Relaxed structures from a DFT study of Ruddlesden-Popper Sr4Ti3O10 with 4 Ca for Sr in 2 formula units; lowest arrangement found, stress-free

They can include metastable forms, forms that only their symmetry keeps from distorting, and reference structures, such as a clean host or a free molecule. Many lattices were held, and may come from another functional. Learned potentials proposed many of the starting structures, and made any amorphous part.

A crystal, started in the Ruddlesden–Popper n = 3 structure (Ca2Sr2Ti3O10), loosely relaxed in PBEsol with the lattice free:
{"group": "C222_1", "cell": {"a": 5.476, "b": 26.979, "c": 5.508}, "sites": [["Ca", "8c", 0.2325, 0.296, 0.5198], ["O", "4b", 0, 0.0056, 0.25], ["O", "4b", 0, 0.1414, 0.25], ["O", "4b", 0, 0.1542, 0.75], ["O", "4b", 0, 0.3517, 0.25], ["O", "4b", 0, 0.3646, 0.75], ["O", "4b", 0, 0.495, 0.75], ["O", "8c", 0.2162, 0.2849, 0.9455], ["O", "8c", 0.24, 0.0721, 0.5379], ["Sr", "8c", 0.2486, 0.4293, 0.5015], ["Ti", "4a", 0.2476, 0, 0.5], ["Ti", "8c", 0.2494, 0.1458, 0.501]]}

A crystal, started in the Ruddlesden–Popper n = 3 structure (Ca2Sr2Ti3O10), relaxed in PBEsol with the lattice free:
{"group": "Aea2", "cell": {"a": 5.508, "b": 27.016, "c": 5.477}, "sites": [["Ca", "8b", 0.0166, 0.2955, 0.9718], ["O", "8b", 0.0408, 0.072, 0.0048], ["O", "8b", 0.0613, 0.2854, 0.5227], ["O", "8b", 0.2292, 0.1518, 0.7317], ["O", "8b", 0.2341, 0.3629, 0.7708], ["O", "8b", 0.2499, 0.4944, 0.7554], ["Sr", "8b", 0.0011, 0.4296, 0.0045], ["Ti", "4a", 0, 0, 0.0039], ["Ti", "8b", 0.0011, 0.3546, 0.4882]]}

A crystal, started in the Ruddlesden–Popper n = 3 structure (Ca2Sr2Ti3O10), relaxed in r2SCAN+rVV10 with the lattice free:
{"group": "Aea2", "cell": {"a": 5.512, "b": 27.114, "c": 5.474}, "sites": [["Ca", "8b", 0.0172, 0.2958, 0.9823], ["O", "8b", 0.0367, 0.0719, 0.0032], ["O", "8b", 0.056, 0.2854, 0.5152], ["O", "8b", 0.2364, 0.151, 0.7382], ["O", "8b", 0.2399, 0.3622, 0.7633], ["O", "8b", 0.25, 0.495, 0.2533], ["Sr", "8b", 0.0012, 0.4295, 0.0026], ["Ti", "4a", 0, 0, 0.0025], ["Ti", "8b", 0.0003, 0.3546, 0.4926]]}

A crystal, started in the Ruddlesden–Popper n = 3 structure (Ca2Sr2Ti3O10), relaxed in LDA with the lattice free:
{"group": "Aea2", "cell": {"a": 5.46, "b": 26.734, "c": 5.42}, "sites": [["Ca", "8b", 0.0169, 0.2955, 0.9724], ["O", "8b", 0.0425, 0.0721, 0.0044], ["O", "8b", 0.0633, 0.2851, 0.5231], ["O", "8b", 0.2296, 0.1522, 0.7305], ["O", "8b", 0.2345, 0.3631, 0.7688], ["O", "8b", 0.2499, 0.4941, 0.7552], ["Sr", "8b", 0.0015, 0.4295, 0.0054], ["Ti", "4a", 0, 0, 0.005], ["Ti", "8b", 0.0007, 0.3544, 0.4897]]}
